Relaxed crystal structures

Be2Al8SiO16 (R3m), relaxed in r2SCAN:
{"group": "R3m", "cell": {"a": 5.561, "c": 26.253}, "sites": [["Be", "3a", 0, 0, 0.9404], ["Be", "3a", 0, 0, 0.2965], ["Si", "3a", 0, 0, 0.7602], ["Al", "3a", 0, 0, 0.4775], ["Al", "3a", 0, 0, 0.6167], ["Al", "9b", 0.4999, 0.5001, 0.7023], ["Al", "9b", 0.505, 0.495, 0.5339], ["O", "3a", 0, 0, 0.0011], ["O", "3a", 0, 0, 0.4075], ["O", "3a", 0, 0, 0.8248], ["O", "3a", 0, 0, 0.2385], ["O", "9b", 0.4866, 0.5134, -0.0077], ["O", "9b", 0.4935, 0.5065, 0.4065], ["O", "9b", 0.497, 0.503, 0.8313], ["O", "9b", 0.5148, 0.4852, 0.2445]]}

NaBe6Al4SbO15 (R3m), relaxed in r2SCAN:
{"group": "R3m", "cell": {"a": 5.49, "c": 26.959}, "sites": [["Na", "3a", 0, 0, 0.4445], ["Be", "3a", 0, 0, 0.775], ["Be", "3a", 0, 0, 0.9464], ["Be", "3a", 0, 0, 0.3109], ["Sb", "3a", 0, 0, 0.1192], ["Al", "3a", 0, 0, 0.6149], ["Be", "9b", 0.4985, 0.5015, 0.3552], ["Al", "9b", 0.5009, 0.4991, 0.5422], ["O", "3a", 0, 0, 0.0048], ["O", "3a", 0, 0, 0.8366], ["O", "3a", 0, 0, 0.2484], ["O", "9b", 0.5091, 0.4909, -0.0028], ["O", "9b", 0.4911, 0.5089, 0.4154], ["O", "9b", 0.4879, 0.5121, 0.8355], ["O", "9b", 0.5125, 0.4875, 0.2495]]}

Be7Al2SiB2O15 (R3m), relaxed in r2SCAN:
{"group": "R3m", "cell": {"a": 5.251, "c": 27.39}, "sites": [["Be", "3a", 0, 0, 0.3538], ["Be", "9b", 0.5024, 0.4976, 0.3769], ["B", "3a", 0, 0, 0.7958], ["Be", "9b", 0.5044, 0.4956, 0.7901], ["B", "3a", 0, 0, 0.1881], ["Al", "3a", 0, 0, 0.5478], ["Al", "3a", 0, 0, 0.6384], ["Si", "3a", 0, 0, 0.9076], ["O", "3a", 0, 0, 0.0326], ["O", "9b", 0.5078, 0.4922, 0.0189], ["O", "3a", 0, 0, 0.44], ["O", "9b", 0.4874, 0.5126, 0.4391], ["O", "3a", 0, 0, 0.8473], ["O", "9b", 0.4846, 0.5154, 0.849], ["O", "9b", 0.4948, 0.5052, 0.2605]]}

Be8Al2SiO11(BO3)F (R3m), relaxed in r2SCAN:
{"group": "R3m", "cell": {"a": 5.269, "c": 27.583}, "sites": [["Be", "3a", 0, 0, 0.3538], ["Be", "9b", 0.4926, 0.5074, 0.3663], ["Be", "3a", 0, 0, 0.7844], ["Be", "9b", 0.502, 0.498, 0.7756], ["B", "3a", 0, 0, 0.1735], ["Al", "3a", 0, 0, 0.5349], ["Al", "3a", 0, 0, 0.6249], ["Si", "3a", 0, 0, 0.8968], ["F", "3a", 0, 0, 0.0146], ["O", "9b", 0.508, 0.492, 0.0081], ["O", "3a", 0, 0, 0.4218], ["O", "9b", 0.499, 0.501, 0.423], ["O", "3a", 0, 0, 0.8396], ["O", "9b", 0.4855, 0.5145, 0.8346], ["O", "9b", 0.494, 0.506, 0.2499]]}

BeAl10O16 (R3m), relaxed in r2SCAN:
{"group": "R3m", "cell": {"a": 5.581, "c": 26.842}, "sites": [["Be", "3a", 0, 0, -0.0003], ["Al", "3a", 0, 0, 0.1201], ["Al", "3a", 0, 0, 0.3129], ["Al", "3a", 0, 0, 0.5008], ["Al", "3a", 0, 0, 0.6223], ["Al", "9b", 0.1619, 0.8381, 0.8922], ["Al", "9b", 0.1701, 0.8299, 0.3969], ["O", "3a", 0, 0, 0.1889], ["O", "3a", 0, 0, 0.4336], ["O", "3a", 0, 0, 0.6888], ["O", "3a", 0, 0, 0.9347], ["O", "9b", 0.1542, 0.8458, 0.2687], ["O", "9b", 0.1639, 0.8361, 0.7645], ["O", "9b", 0.1672, 0.8328, 0.5256], ["O", "9b", 0.1757, 0.8243, 0.0202]]}

BeAl9BO16 (R3m), relaxed in r2SCAN:
{"group": "R3m", "cell": {"a": 5.61, "c": 26.365}, "sites": [["Be", "3a", 0, 0, 0.113], ["Al", "3a", 0, 0, 0.4494], ["Al", "3a", 0, 0, 0.8169], ["Al", "3a", 0, 0, 0.9368], ["B", "3a", 0, 0, 0.6419], ["Al", "9b", 0.4985, 0.5015, 0.3737], ["Al", "9b", 0.4966, 0.5034, 0.8786], ["O", "3a", 0, 0, 0.004], ["O", "3a", 0, 0, 0.7493], ["O", "3a", 0, 0, 0.1716], ["O", "3a", 0, 0, 0.5834], ["O", "9b", 0.5288, 0.4712, -0.0013], ["O", "9b", 0.4876, 0.5124, 0.749], ["O", "9b", 0.4845, 0.5155, 0.1661], ["O", "9b", 0.4983, 0.5017, 0.5771]]}
